Relaxed crystal structures

Bi2NbO5 (Immm), relaxed in r2SCAN+rVV10:
{"group": "Immm", "cell": {"a": 3.085, "b": 3.981, "c": 18.171}, "sites": [["Bi", "4i", 0, 0, 0.3271], ["Nb", "2b", 0, 0.5, 0.5], ["O", "2c", 0.5, 0.5, 0], ["O", "4i", 0, 0, 0.0716], ["O", "4j", 0.5, 0, 0.2264]]}

Bi2NbO5 (P21/c), relaxed in r2SCAN+rVV10:
{"group": "P2_1/c", "cell": {"a": 16.6, "b": 5.4, "c": 5.412, "beta": 95.55}, "sites": [["Bi", "4e", 0.4028, 0.5165, 0.917], ["Bi", "4e", 0.077, 0.479, 0.7805], ["Nb", "4e", 0.2485, 0.0034, 0.8101], ["O", "4e", 0.1385, 0.0739, 0.7664], ["O", "4e", -0.0004, 0.2509, 0.4977], ["O", "4e", 0.244, 0.7867, 0.5042], ["O", "4e", 0.2828, 0.2721, 0.5727], ["O", "4e", 0.385, 0.591, 0.3049]]}

Bi2NbO5 (P2/c), relaxed in r2SCAN+rVV10:
{"group": "P2/c", "cell": {"a": 33.721, "b": 5.217, "c": 5.533, "beta": 92.41}, "sites": [["Bi", "2e", 0, 0.721, 0.25], ["Bi", "4g", 0.1702, 0.7847, 0.2645], ["Bi", "4g", 0.3375, 0.2639, 0.756], ["Bi", "4g", 0.4166, 0.752, 0.7388], ["Bi", "2f", 0.5, 0.1793, 0.75], ["Nb", "4g", 0.0843, 0.2525, 0.3342], ["Nb", "4g", 0.2566, 0.7457, 0.6846], ["O", "4g", 0.0334, 0.4123, 0.4167], ["O", "4g", 0.1045, 0.5161, 0.1492], ["O", "4g", 0.0636, 0.0245, 0.1044], ["O", "4g", 0.1355, 0.0818, 0.4199], ["O", "4g", 0.2026, 0.8954, 0.6239], ["O", "4g", 0.273, -0.0425, 0.9379], ["O", "4g", 0.2407, 0.4544, 0.8543], ["O", "4g", 0.3116, 0.6403, 0.6215], ["O", "4g", 0.3852, -0.0033, 0.481], ["O", "4g", 0.3806, 0.4952, 0.4682]]}

Bi2NbO5 (P-1), relaxed in r2SCAN+rVV10:
{"group": "P-1", "cell": {"a": 33.581, "b": 5.189, "c": 5.591, "alpha": 90.06, "beta": 92.44, "gamma": 89.89}, "sites": [["Bi", "2i", 0.0001, 0.7198, 0.2501], ["Bi", "2i", 0.1713, 0.7835, 0.2727], ["Bi", "2i", 0.1713, 0.2118, 0.7725], ["Bi", "2i", 0.337, 0.2468, 0.7669], ["Bi", "2i", 0.3373, 0.7451, 0.2639], ["Bi", "2i", 0.4164, 0.7524, 0.7337], ["Bi", "2i", 0.4166, 0.2393, 0.2337], ["Bi", "2i", 0.4997, 0.2519, 0.6726], ["Nb", "2i", 0.085, 0.2508, 0.3422], ["Nb", "2i", 0.085, 0.7472, 0.8422], ["Nb", "2i", 0.2582, 0.741, 0.6903], ["Nb", "2i", 0.258, 0.2521, 0.1906], ["O", "2i", 0.0336, 0.4122, 0.4188], ["O", "2i", 0.0336, 0.5865, 0.919], ["O", "2i", 0.1052, 0.51, 0.153], ["O", "2i", 0.1051, 0.4866, 0.653], ["O", "2i", 0.0646, 0.0155, 0.1192], ["O", "2i", 0.0646, 0.982, 0.619], ["O", "2i", 0.1365, 0.0804, 0.4294], ["O", "2i", 0.1365, 0.9158, 0.9294], ["O", "2i", 0.2038, 0.8923, 0.63], ["O", "2i", 0.2037, 0.1024, 0.13], ["O", "2i", 0.2742, 0.957, 0.941], ["O", "2i", 0.2739, 0.0368, 0.4407], ["O", "2i", 0.2423, 0.4512, 0.8616], ["O", "2i", 0.2422, 0.5432, 0.3616], ["O", "2i", 0.3135, 0.6393, 0.6312], ["O", "2i", 0.3135, 0.3542, 0.1313], ["O", "2i", 0.3825, 1.0181, 0.498], ["O", "2i", 0.3812, -0.0244, 0.999], ["O", "2i", 0.3853, 0.521, 0.4405], ["O", "2i", 0.3842, 0.4738, 0.9399]]}

Bi2NbO5 (P2), relaxed in r2SCAN+rVV10:
{"group": "P2", "cell": {"a": 5.494, "b": 5.754, "c": 8.071, "beta": 107.29}, "sites": [["Bi", "2e", 0.0848, 0, 0.2973], ["Bi", "2e", 0.3519, 0.5181, 0.6403], ["Nb", "1a", 0, 0.4395, 0], ["Nb", "1c", 0.5, 0.9205, 0], ["O", "1b", 0, 0.1976, 0.5], ["O", "1b", 0, 0.7163, 0.5], ["O", "2e", 0.2017, 0.3525, 0.2319], ["O", "2e", 0.221, 0.1363, 0.9366], ["O", "2e", 0.2229, 0.655, 0.9504], ["O", "2e", 0.4755, 0.8663, 0.7557]]}

Bi2NbO5 (P2/m), relaxed in r2SCAN+rVV10:
{"group": "P2/m", "cell": {"a": 5.032, "b": 6.045, "c": 8.341, "beta": 89.74}, "sites": [["Bi", "2m", 0.3993, 0, 0.2864], ["Bi", "2n", 0.7943, 0.5, 0.3686], ["Nb", "2i", 0, 0.2526, 0], ["O", "2m", 0.2523, 0, -0.0134], ["O", "2n", 0.2414, 0.5, -0.0449], ["O", "4o", 0.0656, 0.2377, 0.2395], ["O", "2l", 0.5, 0.2266, 0.5]]}

Bi2NbO5 (P2), relaxed in r2SCAN+rVV10:
{"group": "P2", "cell": {"a": 41.785, "b": 5.621, "c": 5.184, "beta": 94.35}, "sites": [["Nb", "1a", 0, 0.18, 0], ["Nb", "1b", 0, 0.68, 0.5], ["Nb", "2e", 0.1371, 0.3302, 0.0857], ["Nb", "2e", 0.1372, 0.8302, 0.5818], ["Nb", "2e", 0.2769, 0.6302, 0.6613], ["Nb", "2e", 0.2763, 0.1307, 0.176], ["Bi", "2e", 0.0688, 0.2609, 0.5107], ["Bi", "2e", 0.0688, 0.761, 0.0733], ["Bi", "2e", 0.2067, 0.2371, 0.663], ["Bi", "2e", 0.2067, 0.7357, 0.0885], ["Bi", "2e", 0.3389, 0.6901, 0.1949], ["Bi", "2e", 0.3383, 0.1784, 0.7171], ["Bi", "2e", 0.4032, 0.6176, 0.7354], ["Bi", "2e", 0.4027, 0.1358, 0.2304], ["Bi", "2e", 0.4768, 0.6122, 0.2412], ["Bi", "2e", 0.4777, 0.165, 0.7603], ["O", "2e", 0.0163, 0.8857, 0.7577], ["O", "2e", 0.0163, 0.3857, 0.7622], ["O", "2e", 0.0414, 0.5978, 0.3603], ["O", "2e", 0.0414, 0.0978, 0.1904], ["O", "2e", 0.0956, 0.4202, 0.2189], ["O", "2e", 0.0956, 0.9203, 0.3977], ["O", "2e", 0.1532, 0.1383, 0.3576], ["O", "2e", 0.1531, 0.638, 0.3295], ["O", "2e", 0.1209, 0.1114, 0.8425], ["O", "2e", 0.1209, 0.6115, 0.8052], ["O", "2e", 0.1787, 0.4025, 0.9418], ["O", "2e", 0.1787, 0.9028, 0.7761], ["O", "2e", 0.2328, 0.585, 0.7856], ["O", "2e", 0.2327, 0.0855, 0.9991], ["O", "2e", 0.2892, 0.8776, 0.8874], ["O", "2e", 0.2889, 0.3768, 0.968], ["O", "2e", 0.2639, 0.8062, 0.3647], ["O", "2e", 0.2641, 0.3058, 0.46], ["O", "2e", 0.3213, 0.5611, 0.5918], ["O", "2e", 0.3212, 0.0577, 0.3033], ["O", "2e", 0.3743, 0.3999, 1.0098], ["O", "2e", 0.3724, 0.9073, 0.9473], ["O", "2e", 0.3802, 0.3122, 0.5309], ["O", "2e", 0.3794, 0.8246, 0.4423], ["O", "2e", 0.4359, 0.4863, 0.3909]]}

Bi2NbO5 (P2/c), relaxed in r2SCAN+rVV10:
{"group": "P2/c", "cell": {"a": 31.695, "b": 5.567, "c": 5.398, "beta": 94.15}, "sites": [["Bi", "2e", 0, 0.1697, 0.25], ["Bi", "2f", 0.5, 0.227, 0.25], ["Bi", "4g", 0.0878, 0.2537, 0.7906], ["Bi", "4g", 0.1695, 0.2413, 0.3246], ["Bi", "4g", 0.3351, 0.2272, 0.2888], ["Nb", "4g", 0.2526, 0.3114, 0.806], ["Nb", "4g", 0.4175, 0.3135, 0.7692], ["O", "4g", 0.1221, 0.0077, 0.0546], ["O", "4g", 0.1233, 0.4946, 0.5559], ["O", "4g", 0.2113, 0.0952, 0.6841], ["O", "4g", 0.2158, 0.4342, 0.0617], ["O", "4g", 0.2886, 0.4315, 0.548], ["O", "4g", 0.2932, 0.0911, 0.9389], ["O", "4g", 0.3769, 0.0922, 0.6394], ["O", "4g", 0.3812, 0.4326, 0.0267], ["O", "4g", 0.4539, 0.4324, 0.5115], ["O", "4g", 0.4581, 0.0921, 0.8994]]}

Bi2NbO5 (P-1), relaxed in r2SCAN+rVV10:
{"group": "P-1", "cell": {"a": 5.419, "b": 5.447, "c": 32.348, "alpha": 86.45, "beta": 89.98, "gamma": 89.99}, "sites": [["Bi", "2i", 0.2182, 0.2755, 0.1634], ["Bi", "2i", 0.2193, 0.2254, 0.8365], ["Bi", "2i", 0.2289, 0.2501, 0], ["Bi", "2i", 0.2375, 0.3238, 0.4998], ["Bi", "2i", 0.2425, 0.7771, 0.4136], ["Bi", "2i", 0.2425, 0.7237, 0.5865], ["Bi", "2i", 0.2672, 0.2664, 0.3324], ["Bi", "2i", 0.2689, 0.2297, 0.6669], ["Nb", "2i", 0.2554, 0.8381, 0.2502], ["Nb", "2i", 0.2558, 0.6617, 0.7495], ["Nb", "2i", 0.3112, 0.7803, 0.0816], ["Nb", "2i", 0.3116, 0.7198, 0.9184], ["O", "2i", 0.0023, 0.0399, 0.3783], ["O", "2i", 0.0024, 0.46, 0.6202], ["O", "2i", 0.0431, 0.5812, 0.2649], ["O", "2i", 0.0429, 0.9188, 0.7346], ["O", "2i", 0.0783, 0.655, 0.1205], ["O", "2i", 0.0786, 0.8448, 0.8796], ["O", "2i", 0.0911, 0.5988, 0.9598], ["O", "2i", 0.0908, 0.9012, 0.0403], ["O", "2i", 0.1332, 0.9112, 0.193], ["O", "2i", 0.1341, 0.5895, 0.807], ["O", "2i", 0.3483, 0.8927, 0.3081], ["O", "2i", 0.3484, 0.6067, 0.6918], ["O", "2i", 0.4249, 0.051, 0.1165], ["O", "2i", 0.4253, 0.4491, 0.8835], ["O", "2i", 0.4297, 0.517, 0.0466], ["O", "2i", 0.4299, 0.9831, 0.9534], ["O", "2i", 0.4553, 0.1734, 0.2359], ["O", "2i", 0.4554, 0.3266, 0.7643], ["O", "2i", 0.4989, 0.448, 0.6202], ["O", "2i", 0.4994, 0.9479, 0.6215]]}

Bi2NbO5 (P21/c), relaxed in r2SCAN+rVV10:
{"group": "P2_1/c", "cell": {"a": 21.4, "b": 5.73, "c": 7.748, "beta": 98.52}, "sites": [["Bi", "4e", 0.0391, 0.2354, 0.1374], ["Bi", "4e", 0.1335, 0.7358, 0.9359], ["Bi", "4e", 0.2965, 0.7396, 0.5052], ["Bi", "4e", 0.4408, 0.7344, 0.0616], ["Nb", "4e", 0.2169, 0.2477, 0.72], ["Nb", "4e", 0.3759, 0.2501, 0.7779], ["O", "4e", 0.0461, 0.5039, 0.8645], ["O", "4e", 0.0505, 0.5425, 0.4276], ["O", "4e", 0.1591, -0.0008, 0.7357], ["O", "4e", 0.1603, 0.0026, 0.1758], ["O", "4e", 0.2243, 0.1889, 0.4815], ["O", "4e", 0.2991, 0.0257, 0.7946], ["O", "4e", 0.2984, 0.0231, 0.231], ["O", "4e", 0.3741, 0.174, 0.5413], ["O", "4e", 0.4314, 0.5095, 0.7781], ["O", "4e", 0.4351, 0.0102, 0.861]]}
